Relaxed point defects in Mg2GeO4 (Pnma)

Each is one defect in a periodic cell, named by the atoms that it adds and removes. Nearby atoms may have rearranged, and its site needn't be the most stable one. Unless it was free, the lattice is the bulk crystal's, which may come from another functional.

Bi in place of one Mg atom (BiGe16Mg31O64, charge +3), loosely relaxed in r2SCAN:
112
Lattice="0 -6.0233 -9.8262 0 6.0233 -9.8262 10.2929 -6.0233 0" pbc="T T T"
Ge 0.922 -1.61 -17.478
Mg 5.151 -3.017 -17.197
Ge 9.163 -4.52 -16.905
O 6.098 -1.5 -16.183
O 8.58 -5.927 -16.027
O 8.582 -3.113 -16.027
O 0.562 1.502 -16.04
O 5.776 -4.52 -15.866
O 3.444 -3.128 -15.901
O 3.441 0.166 -15.898
O 0.953 -1.471 -15.749
Ge 4.17 -4.52 -15.048
Mg 10.211 -6.071 -14.679
Mg 10.211 -2.969 -14.679
Mg 2.814 -1.587 -14.714
Mg 7.407 -4.52 -14.648
Ge 6.139 -1.499 -14.433
O 9.32 -4.52 -13.737
O 6.845 -6.154 -13.571
O 6.844 -2.885 -13.572
O 4.519 -1.47 -13.64
O 1.685 -0.125 -13.455
O 9.66 -7.557 -13.392
O 1.7 -2.898 -13.439
O 4.197 -4.52 -13.296
Ge 0.977 -1.511 -12.577
Mg 5.149 -6.039 -12.308
Mg 2.282 -4.521 -12.328
Mg 5.149 -3 -12.309
Mg 5.169 -0.004 -12.266
Mg 2.296 1.503 -12.321
Mg 7.974 -7.531 -12.242
Mg 7.974 -1.51 -12.241
Ge 9.305 -4.521 -11.984
O 6.088 -7.527 -11.275
O 6.087 -1.513 -11.274
O 0.625 1.503 -11.175
O 8.565 -9.158 -11.126
O 8.598 -5.914 -11.129
O 0.603 -4.521 -11.14
O 8.599 -3.127 -11.129
O 8.564 0.118 -11.126
O 3.431 -5.918 -10.977
O 5.789 -4.52 -10.967
O 3.433 -3.12 -10.977
O 3.451 0.122 -11.008
O 5.774 1.503 -10.96
O 3.452 2.886 -11.008
O 0.961 -1.521 -10.823
O 0.961 4.528 -10.823
Ge 4.185 -4.52 -10.208
Ge 4.171 1.504 -10.143
Mg 10.208 -9.012 -9.879
Mg 2.878 -7.589 -9.91
Mg 2.879 -1.45 -9.91
Mg 0.001 0.011 -9.868
Mg 10.208 -0.029 -9.879
Mg 0.001 2.995 -9.868
Mg 7.488 -4.52 -9.811
Mg 7.431 1.503 -9.821
Ge 6.138 -7.541 -9.531
Ge 6.138 -1.499 -9.531
O 9.379 -10.544 -8.8
O 9.374 -4.521 -8.82
O 6.862 -8.92 -8.664
O 4.53 -7.504 -8.697
O 6.864 -6.138 -8.685
O 6.861 -2.903 -8.684
O 4.53 -1.534 -8.697
O 6.863 -0.12 -8.664
O 9.666 -7.536 -8.514
O 1.685 -6.151 -8.492
O 1.683 -2.891 -8.492
O 9.665 -1.503 -8.513
O 1.725 -0.128 -8.549
O 1.723 3.132 -8.549
O 4.2 -4.521 -8.399
O 4.203 1.504 -8.394
Ge 0.923 -1.408 -7.652
Mg 5.272 -6.045 -7.406
Mg 5.269 -2.993 -7.403
Mg 5.151 0.002 -7.371
Mg 2.347 1.502 -7.4
Mg 7.971 -7.513 -7.344
Bi 2.297 -4.519 -7.347
Mg 7.97 -1.527 -7.344
Ge 9.33 -4.52 -7.073
O 6.097 -1.514 -6.356
O 0.649 1.502 -6.258
O 8.619 -5.917 -6.222
O 8.62 -3.123 -6.223
O 5.81 -4.521 -6.08
O 3.444 -3.182 -6.074
O 3.443 0.112 -6.075
O 0.953 -1.545 -5.923
Ge 4.304 -4.52 -5.154
Mg 7.514 -4.52 -4.868
Mg 2.814 -1.428 -4.888
Mg 0.007 0.011 -4.896
Mg 0.007 2.995 -4.896
Ge 6.139 -1.516 -4.607
O 9.358 -4.521 -3.9
O 6.837 -6.115 -3.771
O 6.836 -2.924 -3.772
O 4.518 -1.544 -3.813
O 9.66 -7.507 -3.566
O 1.684 -2.893 -3.628
O 1.701 -0.12 -3.613
O 4.206 -4.52 -3.448
Ge 0.977 -1.506 -2.751
Mg 5.169 -3.011 -2.44
Ge 9.295 -4.521 -2.155

Bi in place of one Mg atom (BiGe40Mg79O160, charge +1), loosely relaxed in r2SCAN:
280
Lattice="-10.2929 -6.0233 9.8262 10.2929 -6.0233 9.8262 0 6.0233 14.7394" pbc="T T T"
O 0.947 -1.474 3.872
Mg 2.852 -1.533 4.91
Mg -0.096 -0.026 4.943
O -3.441 -2.894 6.062
O 1.707 -2.888 6.198
O -0.633 -1.518 6.24
O 1.686 -0.11 6.187
Ge 0.981 -1.501 7.053
Mg -5.131 -3.006 7.342
Mg 5.161 -3.019 7.372
Mg -2.316 -1.514 7.41
Ge -0.96 -4.517 7.675
Ge -0.997 1.505 7.696
O -4.203 -1.506 8.385
O 0.645 -4.514 8.493
O -1.684 -3.127 8.523
O -1.705 0.106 8.536
O 0.623 1.505 8.487
O -4.454 -4.519 8.634
O 5.775 -4.521 8.693
O -6.817 -3.129 8.684
O 3.455 -3.124 8.66
O 3.45 0.113 8.661
O 0.953 -1.502 8.8
Ge -6.034 -4.52 9.467
Ge 4.166 -4.518 9.512
Mg -2.796 -4.518 9.848
Mg 7.446 -4.521 9.844
Mg 0.013 -3.01 9.819
Mg 2.841 -1.508 9.783
Mg 0.007 -0.002 9.822
Mg 0.001 3.01 9.82
Ge -4.156 -1.492 10.132
O -0.925 -4.517 10.837
O -0.945 1.504 10.832
O -8.628 -6.311 11.035
O -3.395 -6.158 10.968
O 6.851 -6.138 10.981
O -3.399 -2.877 10.967
O 6.855 -2.903 10.987
O -5.759 -1.519 10.966
O 4.522 -1.512 10.952
O -3.446 -0.101 10.987
O 1.713 -6.142 11.117
O 1.71 -2.897 11.112
O -0.613 -1.502 11.145
O 1.712 -0.115 11.112
O -5.872 -4.519 11.22
O 4.206 -4.517 11.261
Ge 0.993 -1.505 11.964
Mg 2.319 -4.518 12.235
Mg 2.316 1.501 12.24
Mg -2.277 -7.546 12.316
Mg -5.005 -6.036 12.286
Mg 5.14 -6.023 12.281
Bi -8.021 -4.517 12.252
Mg -5.009 -3 12.287
Mg 5.141 -3.012 12.286
Mg -2.282 -1.498 12.314
Mg -5.138 0.003 12.286
Mg 5.135 -0.001 12.276
Ge -0.957 -4.52 12.586
Ge 9.148 -4.516 12.608
Ge -0.98 1.496 12.579
O -4.158 -7.549 13.308
O 6.075 -7.536 13.296
O -4.162 -1.488 13.309
O 6.076 -1.497 13.302
O -1.674 -5.913 13.436
O 8.503 -5.932 13.45
O 0.648 -4.521 13.406
O -1.675 -3.127 13.434
O -1.696 0.111 13.439
O 0.628 1.49 13.394
O -1.701 2.888 13.429
O -9.853 -4.516 13.515
O 8.504 -3.1 13.453
O 3.444 -5.911 13.575
O -4.406 -4.518 13.596
O 5.763 -4.519 13.613
O 3.443 -3.124 13.574
O 3.447 0.112 13.575
O 0.958 -7.537 13.717
O -6.681 -5.939 13.665
O -6.682 -3.096 13.667
O 0.955 -1.507 13.713
O 0.94 4.49 13.706
Ge 4.153 -4.517 14.426
Ge 4.178 1.495 14.425
Ge -5.953 -4.518 14.49
Mg 2.839 -7.532 14.698
Mg 0.021 -6.025 14.728
Mg 0.023 -3.014 14.727
Mg -7.442 -1.478 14.74
Mg 2.835 -1.506 14.7
Mg 0.003 -0.01 14.732
Mg -0.01 2.973 14.698
Mg -2.766 -4.518 14.788
Mg 7.395 -4.512 14.826
Mg -2.833 1.504 14.771
Ge 6.12 -7.528 15.045
Ge -4.15 -7.538 15.058
Ge -4.153 -1.499 15.06
Ge 6.115 -1.496 15.051
O -0.922 -4.516 15.751
O 9.289 -4.517 15.774
O -0.949 1.493 15.751
O -3.428 -8.925 15.907
O -5.755 -7.537 15.885
O 4.516 -7.53 15.867
O -3.441 -6.132 15.896
O 6.836 -6.144 15.909
O -3.442 -2.905 15.895
O 6.832 -2.884 15.911
O -5.757 -1.498 15.887
O 4.511 -1.495 15.871
O -3.433 -0.11 15.907
O -3.457 3.123 15.897
O 1.702 -8.925 16.047
O 1.711 -6.134 16.027
O -8.609 -2.901 16.017
O 1.708 -2.903 16.029
O 1.702 -0.126 16.03
O 1.676 3.034 16.013
O -0.67 4.466 16.05
O -0.624 -7.528 16.055
O -0.624 -1.517 16.059
O -6.053 -4.519 16.219
O 4.202 -4.514 16.176
O 4.208 1.508 16.175
Ge 0.981 -7.521 16.872
Ge 0.981 -1.516 16.879
Ge 0.918 4.38 16.872
Mg -2.3 -7.524 17.228
Mg -5.124 -6.034 17.222
Mg 5.144 -6.02 17.196
Mg -7.985 -4.518 17.153
Mg 2.317 -4.514 17.156
Mg -5.125 -3.002 17.222
Mg 5.137 -3.001 17.197
Mg -2.3 -1.499 17.231
Mg 7.97 -1.498 17.241
Mg -5.133 0.006 17.203
Mg 5.153 0.005 17.196
Mg 2.325 1.461 17.161
Mg -2.351 4.481 17.225
Ge -0.968 -10.542 17.506
Ge -0.975 -4.499 17.499
Ge -0.975 1.499 17.5
O -4.182 -7.536 18.218
O -4.184 -1.502 18.215
O 6.089 -1.499 18.215
O -1.697 -5.895 18.343
O 0.631 -4.496 18.316
O 0.634 1.518 18.319
O -1.687 2.898 18.35
O 0.626 -10.542 18.356
O -1.698 -9.152 18.357
O -1.7 -3.116 18.353
O 8.589 -3.118 18.363
O -1.691 0.113 18.356
O 3.453 -5.897 18.492
O -4.511 -4.517 18.538
O 5.777 -4.511 18.519
O -6.844 -3.128 18.487
O 3.448 -3.118 18.492
O -6.84 0.11 18.493
O 3.452 0.118 18.489
O -4.516 1.509 18.525
O 5.782 1.509 18.522
O 3.451 2.9 18.491
O 0.939 -7.503 18.62
O -9.342 -1.51 18.631
O 0.95 -1.498 18.628
Ge -6.126 -4.519 19.34
Ge 4.175 -4.504 19.341
Ge -6.124 1.503 19.342
Ge 4.176 1.509 19.339
Mg -0.048 -8.986 19.63
Mg 2.85 -7.492 19.594
Mg -0.009 -5.984 19.615
Mg -7.45 -1.51 19.614
Mg 2.836 -1.498 19.615
Mg 0.005 0.004 19.647
Mg -2.831 -4.516 19.693
Mg 7.454 -4.509 19.692
Mg 0.003 -2.997 19.652
Mg -2.829 1.505 19.686
Mg 0.007 3.005 19.654
Ge -4.164 -7.534 19.967
Ge -4.153 -1.511 19.963
Ge 6.124 -1.5 19.964
O -0.915 -10.541 20.7
O -0.947 -4.502 20.668
O -0.938 1.509 20.664
O -3.45 -6.139 20.816
O -3.435 -2.899 20.815
O 6.845 -2.893 20.812
O -5.763 -1.511 20.776
O 4.518 -1.503 20.782
O -3.434 -0.116 20.808
O 6.85 -0.112 20.813
O 1.666 -8.747 20.864
O 1.675 -6.044 20.93
O -8.589 -2.906 20.936
O 1.706 -2.878 20.944
O 1.702 -0.1 20.941
O -0.67 -7.478 20.966
O -0.623 -1.496 20.975
O 9.665 -1.508 20.97
O -8.589 -0.118 20.958
O -6.092 -4.518 21.089
O 4.207 -4.515 21.091
O -6.093 1.502 21.093
O 4.206 1.509 21.088
Ge 0.919 -7.392 21.788
Ge -9.315 -1.52 21.784
Ge 0.983 -1.489 21.794
Mg -2.348 -7.491 22.146
Mg 2.324 -4.469 22.077
Mg -5.135 -3.019 22.104
Mg 5.154 -3.01 22.108
Mg -2.3 -1.5 22.144
Mg 7.979 -1.511 22.134
Mg -5.126 -0.01 22.081
Mg 5.147 -0.001 22.106
Mg 2.322 1.51 22.068
Ge -0.975 -4.504 22.418
O -4.193 -1.509 23.121
O 6.096 -1.504 23.124
O 0.634 -4.523 23.237
O -1.684 -5.905 23.268
O -1.692 -3.118 23.273
O -1.679 0.114 23.264
O 8.591 0.116 23.266
O 3.447 -5.909 23.406
O -4.51 -4.524 23.431
O 5.778 -4.519 23.435
O -6.834 -3.135 23.401
O 3.454 -3.125 23.403
O -6.816 0.114 23.422
O 3.449 0.115 23.399
O 0.946 -7.557 23.528
O 0.955 -1.507 23.543
Ge 4.173 -4.518 24.254
Mg -7.442 -1.545 24.505
Mg 2.839 -1.503 24.523
Mg 10.243 -0.05 24.541
Mg -0.097 -9.007 24.598
Mg 0.008 -6.013 24.573
Mg -2.828 -4.52 24.601
Mg 0.009 -3.009 24.566
Mg 0.017 -0.001 24.562
Ge -4.151 -1.518 24.869
Ge 6.121 -1.505 24.873
O -0.937 -4.516 25.584
O -3.444 -6.133 25.724
O -3.441 -2.909 25.724
O -5.755 -1.491 25.703
O 4.517 -1.502 25.692
O -0.636 -7.515 25.898
O 1.706 -6.147 25.857
O 1.712 -2.905 25.857
O -0.61 -1.51 25.889
O 4.202 -4.523 26.003
Ge 0.978 -7.534 26.71
Ge 0.997 -1.511 26.707
Mg 2.318 -4.522 26.986
Mg -5.134 -3.013 27.022
Mg 5.132 -3.013 27.019
Ge -0.968 -4.523 27.334
O -1.696 -5.909 28.185
O 0.638 -4.527 28.151
O -1.685 -3.133 28.184
O 3.444 -3.131 28.32
Mg 0.005 -6.026 29.476
Mg -2.827 -4.52 29.514
Mg 0.01 -3.016 29.475
O -0.933 -4.52 30.5
Mg 2.313 -4.522 31.91

Bi in place of one Mg atom (BiGe40Mg79O160, charge +2, atomic moments summing to 0.9 μB), loosely relaxed in r2SCAN:
280
Lattice="-10.2929 -6.0233 9.8262 10.2929 -6.0233 9.8262 0 6.0233 14.7394" pbc="T T T"
O 0.946 -1.469 3.889
Mg 2.829 -1.564 4.927
Mg -0.096 -0.035 4.962
O -3.446 -2.897 6.065
O 1.701 -2.889 6.204
O -0.636 -1.522 6.247
O 1.68 -0.115 6.192
Ge 0.975 -1.505 7.065
Mg -5.137 -3.004 7.338
Mg 5.15 -3.016 7.37
Mg -2.32 -1.517 7.413
Ge -0.966 -4.521 7.676
Ge -1 1.506 7.697
O -4.211 -1.509 8.384
O 0.638 -4.515 8.493
O -1.693 -3.132 8.526
O -1.71 0.107 8.534
O 0.616 1.505 8.494
O -4.477 -4.519 8.657
O 5.764 -4.518 8.69
O -6.837 -3.125 8.687
O 3.448 -3.121 8.657
O 3.445 0.113 8.659
O 0.948 -1.502 8.808
Ge -6.067 -4.521 9.458
Ge 4.157 -4.515 9.511
Mg -2.793 -4.519 9.843
Mg 7.428 -4.522 9.835
Mg 0.011 -3.014 9.823
Mg 2.838 -1.509 9.788
Mg -0.001 -0.003 9.83
Mg -0.004 3.01 9.831
Ge -4.16 -1.497 10.13
O -0.932 -4.52 10.838
O -0.952 1.503 10.837
O 4.524 -1.515 10.95
O -3.419 -6.141 10.967
O 6.857 -6.139 10.984
O -3.423 -2.894 10.967
O 6.862 -2.904 10.988
O -5.765 -1.532 10.968
O -3.45 -0.111 10.988
O -8.618 -6.248 11.089
O 1.71 -6.141 11.119
O 1.707 -2.898 11.115
O -0.619 -1.507 11.149
O 1.707 -0.117 11.114
O -5.977 -4.517 11.24
O 4.205 -4.517 11.259
Ge 0.989 -1.508 11.966
Mg 2.316 -4.518 12.237
Mg 2.315 1.494 12.241
Mg -2.278 -7.544 12.318
Mg -5.008 -6.04 12.272
Mg 5.135 -6.024 12.28
Bi -8.016 -4.52 12.279
Mg -5.011 -2.994 12.275
Mg 5.138 -3.013 12.285
Mg -2.282 -1.496 12.318
Mg -5.139 0.007 12.285
Mg 5.137 -0.006 12.275
Ge -0.962 -4.52 12.587
Ge 9.147 -4.516 12.592
Ge -0.982 1.5 12.584
O -4.178 -7.535 13.306
O 6.08 -7.533 13.297
O -4.181 -1.499 13.309
O 6.084 -1.503 13.301
O -1.69 -5.909 13.438
O 0.641 -4.521 13.408
O -1.693 -3.131 13.435
O -1.703 0.116 13.442
O 0.627 1.496 13.399
O -1.699 2.896 13.434
O 8.536 -5.929 13.452
O -9.808 -4.516 13.486
O 8.538 -3.104 13.454
O -6.768 -5.899 13.631
O 3.445 -5.91 13.576
O -4.448 -4.518 13.595
O 5.769 -4.52 13.611
O -6.769 -3.137 13.633
O 3.444 -3.125 13.573
O 3.449 0.105 13.573
O 0.953 -7.534 13.72
O 0.948 -1.506 13.714
O 0.951 4.508 13.725
Ge 4.157 -4.515 14.425
Ge 4.183 1.486 14.422
Ge -5.976 -4.518 14.503
Mg 2.836 -7.529 14.698
Mg 0.019 -6.023 14.732
Mg 0.018 -3.013 14.728
Mg 2.833 -1.508 14.698
Mg 0 -0.008 14.733
Mg -0.008 2.979 14.698
Mg -2.767 -4.518 14.788
Mg 7.393 -4.512 14.833
Mg -7.463 -1.447 14.759
Mg -2.834 1.509 14.772
Ge 6.118 -7.53 15.045
Ge -4.15 -7.535 15.057
Ge -4.149 -1.5 15.061
Ge 6.115 -1.493 15.051
O -0.925 -4.517 15.754
O 9.302 -4.517 15.768
O -0.945 1.505 15.753
O -3.437 -8.923 15.906
O -5.765 -7.512 15.864
O 4.514 -7.528 15.868
O -3.451 -6.125 15.893
O 6.842 -6.148 15.907
O -3.451 -2.913 15.893
O 6.837 -2.881 15.908
O -5.764 -1.521 15.868
O 4.511 -1.494 15.869
O -3.439 -0.11 15.908
O -3.453 3.127 15.898
O 1.699 -8.924 16.049
O 1.709 -6.135 16.037
O -8.614 -2.897 16.023
O 1.704 -2.899 16.028
O 1.697 -0.12 16.028
O 1.694 3.078 16.014
O -0.625 -7.528 16.067
O -0.628 -1.513 16.059
O -0.654 4.494 16.052
O -6.071 -4.518 16.221
O 4.206 -4.512 16.174
O 4.205 1.513 16.172
Ge 0.982 -7.522 16.881
Ge 0.978 -1.511 16.878
Ge 0.914 4.39 16.895
Mg -2.305 -7.523 17.229
Mg -5.127 -6.035 17.23
Mg 5.146 -6.015 17.192
Mg -7.999 -4.519 17.17
Mg 2.318 -4.506 17.153
Mg -5.125 -3.003 17.23
Mg 5.138 -2.997 17.194
Mg -2.297 -1.501 17.237
Mg 7.965 -1.494 17.245
Mg -5.138 0.004 17.205
Mg 5.15 0.005 17.194
Mg 2.326 1.463 17.159
Mg -2.355 4.481 17.224
Ge -0.982 -10.541 17.499
Ge -0.973 -4.505 17.502
Ge -0.975 1.502 17.502
O -4.186 -7.539 18.214
O -4.186 -1.501 18.213
O 6.087 -1.497 18.215
O -1.693 -5.904 18.346
O 0.634 -4.505 18.319
O 0.635 1.528 18.316
O -1.682 2.906 18.348
O 0.613 -10.542 18.353
O -1.71 -9.154 18.355
O -1.701 -3.122 18.354
O 8.588 -3.117 18.362
O -1.694 0.117 18.356
O 3.456 -5.891 18.49
O -4.514 -4.52 18.536
O 5.78 -4.509 18.517
O -6.848 -3.132 18.488
O 3.448 -3.113 18.489
O -6.842 0.108 18.495
O 3.448 0.121 18.485
O -4.519 1.508 18.527
O 5.776 1.514 18.519
O 3.445 2.904 18.489
O 0.951 -7.521 18.638
O -9.345 -1.512 18.642
O 0.946 -1.498 18.627
Ge -6.128 -4.522 19.342
Ge 4.177 -4.495 19.338
Ge -6.126 1.501 19.345
Ge 4.171 1.51 19.337
Mg -0.069 -8.995 19.615
Mg 2.865 -7.476 19.584
Mg -0.005 -5.99 19.615
Mg 0.002 -3 19.65
Mg -7.452 -1.512 19.619
Mg 2.833 -1.497 19.612
Mg 0.004 0.002 19.647
Mg -2.83 -4.518 19.691
Mg 7.451 -4.508 19.693
Mg -2.833 1.502 19.687
Mg -0.002 2.998 19.665
Ge -4.164 -7.538 19.964
Ge -4.155 -1.512 19.962
Ge 6.119 -1.5 19.963
O -0.913 -10.542 20.691
O -0.94 -4.514 20.67
O -0.944 1.504 20.666
O -3.444 -6.144 20.812
O -3.435 -2.9 20.813
O 6.841 -2.893 20.812
O -5.765 -1.515 20.776
O 4.513 -1.504 20.781
O -3.44 -0.117 20.809
O 6.844 -0.112 20.812
O 1.674 -8.811 20.919
O 1.694 -6.09 20.933
O -8.59 -2.905 20.948
O 1.701 -2.886 20.944
O 1.699 -0.104 20.94
O -0.654 -7.506 20.968
O -0.625 -1.501 20.974
O 9.664 -1.505 20.984
O -8.593 -0.119 20.961
O -6.092 -4.523 21.089
O 4.203 -4.519 21.089
O -6.099 1.501 21.099
O 4.199 1.515 21.085
Ge 0.913 -7.403 21.813
Ge -9.315 -1.518 21.795
Ge 0.981 -1.494 21.793
Mg -2.352 -7.491 22.144
Mg 2.325 -4.471 22.076
Mg -5.133 -3.026 22.101
Mg 5.149 -3.007 22.108
Mg -2.3 -1.503 22.141
Mg 7.97 -1.513 22.132
Mg -5.131 -0.015 22.078
Mg 5.14 0.001 22.104
Mg 2.316 1.503 22.07
Ge -0.976 -4.507 22.42
O -4.199 -1.507 23.119
O 6.092 -1.502 23.125
O 0.635 -4.533 23.235
O -1.677 -5.914 23.266
O -1.694 -3.122 23.273
O -1.689 0.113 23.266
O 8.58 0.118 23.265
O 3.444 -5.911 23.407
O -4.506 -4.527 23.429
O 5.775 -4.521 23.435
O -6.831 -3.143 23.399
O 3.451 -3.127 23.403
O -6.837 0.108 23.424
O 3.444 0.116 23.398
O 0.946 -7.563 23.547
O 0.952 -1.51 23.542
Ge 4.171 -4.517 24.255
Mg -7.426 -1.562 24.494
Mg 2.836 -1.502 24.524
Mg 10.222 -0.043 24.525
Mg -0.096 -8.998 24.618
Mg -0.001 -6.006 24.585
Mg -2.829 -4.517 24.603
Mg 0.009 -3.008 24.567
Mg 0.016 -0.002 24.562
Ge -4.155 -1.514 24.865
Ge 6.12 -1.504 24.872
O -0.943 -4.511 25.588
O -3.445 -6.13 25.724
O -3.445 -2.898 25.725
O -5.761 -1.477 25.702
O 4.518 -1.503 25.692
O -0.638 -7.511 25.906
O 1.701 -6.147 25.866
O 1.708 -2.903 25.859
O -0.614 -1.507 25.891
O 4.199 -4.528 26.004
Ge 0.973 -7.532 26.723
Ge 0.993 -1.509 26.709
Mg 2.314 -4.515 26.993
Mg -5.137 -3.015 27.02
Mg 5.131 -3.014 27.02
Ge -0.974 -4.519 27.338
O -1.7 -5.907 28.187
O 0.633 -4.524 28.155
O -1.694 -3.129 28.187
O 3.444 -3.131 28.324
Mg 0 -6.025 29.48
Mg -2.834 -4.523 29.511
Mg 0.006 -3.012 29.476
O -0.94 -4.517 30.496
Mg 2.296 -4.522 31.896

Bi in place of one Mg atom (BiGe16Mg31O64, charge +3), loosely relaxed in HSE06:
112
Lattice="0 -6.0233 -9.8262 0 6.0233 -9.8262 10.2929 -6.0233 0" pbc="T T T"
Ge 0.926 -1.602 -17.478
Mg 5.151 -3.018 -17.198
Ge 9.177 -4.52 -16.905
O 6.098 -1.501 -16.176
O 8.596 -5.921 -16.034
O 8.596 -3.118 -16.034
O 0.574 1.503 -16.049
O 5.773 -4.52 -15.863
O 3.448 -3.133 -15.895
O 3.427 0.18 -15.901
O 0.955 -1.475 -15.754
Ge 4.173 -4.52 -15.051
Mg 10.212 -6.075 -14.675
Mg 10.212 -2.966 -14.675
Mg 2.811 -1.599 -14.708
Mg 7.41 -4.52 -14.65
Ge 6.137 -1.501 -14.431
O 9.325 -4.52 -13.728
O 6.841 -6.157 -13.579
O 6.841 -2.883 -13.579
O 4.522 -1.473 -13.645
O 9.665 -7.558 -13.386
O 1.694 -2.896 -13.431
O 1.682 -0.132 -13.446
O 4.194 -4.52 -13.303
Ge 0.975 -1.513 -12.577
Mg 5.148 -6.038 -12.308
Mg 2.28 -4.52 -12.328
Mg 5.148 -3.001 -12.308
Mg 5.171 -0.005 -12.269
Mg 2.293 1.503 -12.321
Mg 7.974 -7.529 -12.242
Mg 7.974 -1.511 -12.242
Ge 9.311 -4.52 -11.979
O 6.088 -7.526 -11.268
O 6.088 -1.514 -11.268
O 0.623 1.503 -11.175
O 8.565 -9.162 -11.134
O 8.603 -5.909 -11.135
O 0.595 -4.52 -11.146
O 8.603 -3.131 -11.135
O 8.565 0.122 -11.134
O 3.433 -5.915 -10.971
O 5.779 -4.519 -10.957
O 3.433 -3.122 -10.971
O 3.456 0.129 -11.006
O 5.77 1.504 -10.96
O 3.457 2.879 -11.006
O 0.962 -1.524 -10.828
O 0.962 4.531 -10.828
Ge 4.178 -4.519 -10.21
Ge 4.175 1.504 -10.147
Mg 10.202 -9.013 -9.884
Mg 2.884 -7.595 -9.916
Mg 2.884 -1.443 -9.916
Mg 0.003 0.01 -9.864
Mg 10.202 -0.027 -9.884
Mg 0.004 2.996 -9.864
Mg 7.49 -4.52 -9.813
Mg 7.427 1.503 -9.822
Ge 6.137 -7.54 -9.53
Ge 6.137 -1.501 -9.529
O 9.376 -10.544 -8.795
O 9.376 -4.52 -8.812
O 6.858 -8.915 -8.672
O 4.535 -7.502 -8.702
O 6.861 -6.141 -8.692
O 6.86 -2.899 -8.691
O 4.535 -1.537 -8.702
O 6.858 -0.125 -8.672
O 9.677 -7.544 -8.509
O 1.685 -6.136 -8.471
O 1.684 -2.906 -8.472
O 9.677 -1.497 -8.509
O 1.727 -0.143 -8.541
O 1.727 3.147 -8.542
O 4.179 -4.52 -8.403
O 4.201 1.503 -8.403
Ge 0.926 -1.418 -7.652
Mg 5.278 -6.048 -7.407
Mg 5.276 -2.991 -7.406
Mg 5.151 0.002 -7.373
Mg 2.345 1.502 -7.4
Mg 7.975 -7.516 -7.344
Bi 2.298 -4.519 -7.346
Mg 7.975 -1.524 -7.343
Ge 9.332 -4.52 -7.069
O 6.098 -1.514 -6.349
O 0.643 1.503 -6.261
O 8.62 -5.912 -6.229
O 8.62 -3.127 -6.229
O 5.794 -4.52 -6.079
O 3.427 -3.197 -6.075
O 3.448 0.116 -6.069
O 0.954 -1.543 -5.927
Ge 4.295 -4.52 -5.159
Mg 7.51 -4.52 -4.869
Mg 2.81 -1.417 -4.882
Mg 0.003 0.012 -4.896
Mg 0.003 2.994 -4.896
Ge 6.136 -1.515 -4.604
O 9.354 -4.52 -3.894
O 6.833 -6.121 -3.779
O 6.832 -2.919 -3.779
O 4.521 -1.542 -3.819
O 9.665 -7.506 -3.56
O 1.682 -2.886 -3.619
O 1.694 -0.122 -3.605
O 4.204 -4.52 -3.459
Ge 0.975 -1.504 -2.751
Mg 5.17 -3.011 -2.443
Ge 9.293 -4.52 -2.155
